Relaxed crystal structures

CsNbF6 (Fm-3m), relaxed in PBE:
{"group": "Fm-3m", "cell": {"a": 9.944}, "sites": [["Nb", "4a", 0, 0, 0], ["Cs", "4b", 0.5, 0.5, 0.5], ["F", "24e", 0.193, 0, 0]]}

CsNbF6 (Cmcm), relaxed in PBE:
{"group": "Cmcm", "cell": {"a": 7.759, "b": 14.588, "c": 9.913}, "sites": [["Nb", "4c", 0, 0.1462, 0.25], ["Cs", "4c", 0, 0.8546, 0.25], ["F", "8g", 0.17, 0.0509, 0.25], ["F", "8g", 0.1779, 0.2377, 0.25], ["F", "8f", 0, 0.1478, 0.4437]]}

RbNbF6 (R3m), relaxed in PBE:
{"group": "R3m", "cell": {"a": 7.053, "c": 18.5}, "sites": [["Nb", "3a", 0, 0, 0], ["Rb", "3a", 0, 0, 0.7955], ["F", "9b", 0.8705, 0.1295, 0.0593], ["F", "9b", 0.1252, 0.8748, 0.938]]}

CsWF7 (R3m), relaxed in PBE:
{"group": "R3m", "cell": {"a": 8.127, "c": 9.279}, "sites": [["W", "3a", 0, 0, 0], ["Cs", "3a", 0, 0, 0.5404], ["F", "3a", 0, 0, 0.2055], ["F", "9b", 0.1304, 0.8696, 0.0498], ["F", "9b", 0.8976, 0.1024, 0.8618]]}

CsWF7 (R3m), relaxed in PBE:
{"group": "R3m", "cell": {"a": 7.765, "c": 18.077}, "sites": [["W", "3a", 0, 0, 0], ["Cs", "3a", 0, 0, 0.7756], ["F", "3a", 0, 0, 0.1048], ["F", "9b", 0.8622, 0.1378, 0.0262], ["F", "9b", 0.107, 0.893, 0.9302]]}

CsReF8 (P422), relaxed in PBE:
{"group": "P422", "cell": {"a": 5.835, "c": 5.466}, "sites": [["Re", "1a", 0, 0, 0], ["Cs", "1d", 0.5, 0.5, 0.5], ["F", "8p", 0.2548, 0.1064, 0.1901]]}
